Relaxed crystal structures

PrCu2Ga (Fm-3m), relaxed in r2SCAN:
{"group": "Fm-3m", "cell": {"a": 6.591}, "sites": [["Pr", "4a", 0, 0, 0], ["Cu", "8c", 0.25, 0.25, 0.25], ["Ga", "4b", 0.5, 0.5, 0.5]]}

PrPd2Sn (Fm-3m), relaxed in r2SCAN:
{"group": "Fm-3m", "cell": {"a": 6.926}, "sites": [["Pr", "4a", 0, 0, 0], ["Pd", "8c", 0.25, 0.25, 0.25], ["Sn", "4b", 0.5, 0.5, 0.5]]}

PrPd2In (Fm-3m), relaxed in r2SCAN:
{"group": "Fm-3m", "cell": {"a": 6.928}, "sites": [["Pr", "4a", 0, 0, 0], ["Pd", "8c", 0.25, 0.25, 0.25], ["In", "4b", 0.5, 0.5, 0.5]]}

PrAg2Zn (Fm-3m), relaxed in r2SCAN:
{"group": "Fm-3m", "cell": {"a": 6.984}, "sites": [["Pr", "4a", 0, 0, 0], ["Ag", "8c", 0.25, 0.25, 0.25], ["Zn", "4b", 0.5, 0.5, 0.5]]}

PrAg2Cd (Fm-3m), relaxed in r2SCAN:
{"group": "Fm-3m", "cell": {"a": 7.121}, "sites": [["Pr", "4a", 0, 0, 0], ["Ag", "8c", 0.25, 0.25, 0.25], ["Cd", "4b", 0.5, 0.5, 0.5]]}

Pr2CuIn (Fm-3m), relaxed in r2SCAN:
{"group": "Fm-3m", "cell": {"a": 7.578}, "sites": [["Cu", "4a", 0, 0, 0], ["Pr", "8c", 0.25, 0.25, 0.25], ["In", "4b", 0.5, 0.5, 0.5]]}

Pr2CuTl (Fm-3m), relaxed in r2SCAN:
{"group": "Fm-3m", "cell": {"a": 7.585}, "sites": [["Cu", "4a", 0, 0, 0], ["Pr", "8c", 0.25, 0.25, 0.25], ["Tl", "4b", 0.5, 0.5, 0.5]]}

PrPd2Bi (Fm-3m), relaxed in r2SCAN:
{"group": "Fm-3m", "cell": {"a": 7.043}, "sites": [["Pr", "4a", 0, 0, 0], ["Pd", "8c", 0.25, 0.25, 0.25], ["Bi", "4b", 0.5, 0.5, 0.5]]}

PrPd2Bi (Fm-3m), relaxed in PBEsol:
{"group": "Fm-3m", "cell": {"a": 6.974}, "sites": [["Pr", "4a", 0, 0, 0], ["Pd", "8c", 0.25, 0.25, 0.25], ["Bi", "4b", 0.5, 0.5, 0.5]]}
